Relaxed crystal structures

Zr2TaC2 (C2/c), relaxed in r2SCAN:
{"group": "C2/c", "cell": {"a": 5.589, "b": 9.951, "c": 5.581, "beta": 107.77}, "sites": [["Zr", "4e", 0, 0.0766, 0.25], ["Zr", "4e", 0, 0.7542, 0.25], ["Ta", "4e", 0, 0.4403, 0.25], ["C", "8f", 0.2377, 0.4188, 0.0005]]}

Zr2TaC2 (P3m1), relaxed in r2SCAN:
{"group": "P3m1", "cell": {"a": 3.275, "c": 7.868}, "sites": [["Zr", "1a", 0, 0, 0], ["C", "1b", "1/3", "2/3", 0.1785], ["Zr", "1c", "2/3", "1/3", 0.3323], ["Ta", "1b", "1/3", "2/3", 0.6799], ["C", "1c", "2/3", "1/3", 0.8143]]}

Sc2Zr3Ge4 (P21/c), relaxed in r2SCAN:
{"group": "P2_1/c", "cell": {"a": 7.313, "b": 7.325, "c": 7.036, "beta": 109.8}, "sites": [["Sc", "4e", 0.3123, 0.1756, 0.4374], ["Zr", "2a", 0, 0, 0], ["Zr", "4e", 0.2498, 0.6782, 0.2544], ["Ge", "4e", 0.0221, 0.1346, 0.6369], ["Ge", "4e", 0.4187, 0.5277, 0.6552]]}

Sc2Zr3Ge4 (Pnma), relaxed in r2SCAN:
{"group": "Pnma", "cell": {"a": 7.193, "b": 13.66, "c": 7.26}, "sites": [["Zr", "4c", 0.2987, 0.25, 0.0005], ["Sc", "8d", -0.0289, 0.1016, 0.1759], ["Zr", "8d", 0.3747, 0.8794, 0.1646], ["Ge", "4c", 0.1643, 0.25, 0.3575], ["Ge", "4c", 0.9247, 0.25, -0.1187], ["Ge", "8d", 0.2171, 0.9571, 0.4692]]}

HfZr2C2 (C2/c), relaxed in r2SCAN:
{"group": "C2/c", "cell": {"a": 5.723, "b": 9.979, "c": 5.721, "beta": 108.71}, "sites": [["Zr", "4e", 0, 0.0723, 0.25], ["Zr", "4e", 0, 0.751, 0.25], ["Hf", "4e", 0, 0.4309, 0.25], ["C", "8f", 0.2466, 0.4184, 0.0006]]}

Zr2TaC2 (Fddd), relaxed in r2SCAN:
{"group": "Fddd", "origin": 2, "cell": {"a": 8.892, "b": 6.673, "c": 19.686}, "sites": [["C", "16g", 0.125, 0.125, 0.0461], ["C", "16g", 0.125, 0.125, 0.3756], ["Ta", "16f", 0.125, 0.3512, 0.125], ["Zr", "32h", 0.1287, 0.3837, 0.4558]]}
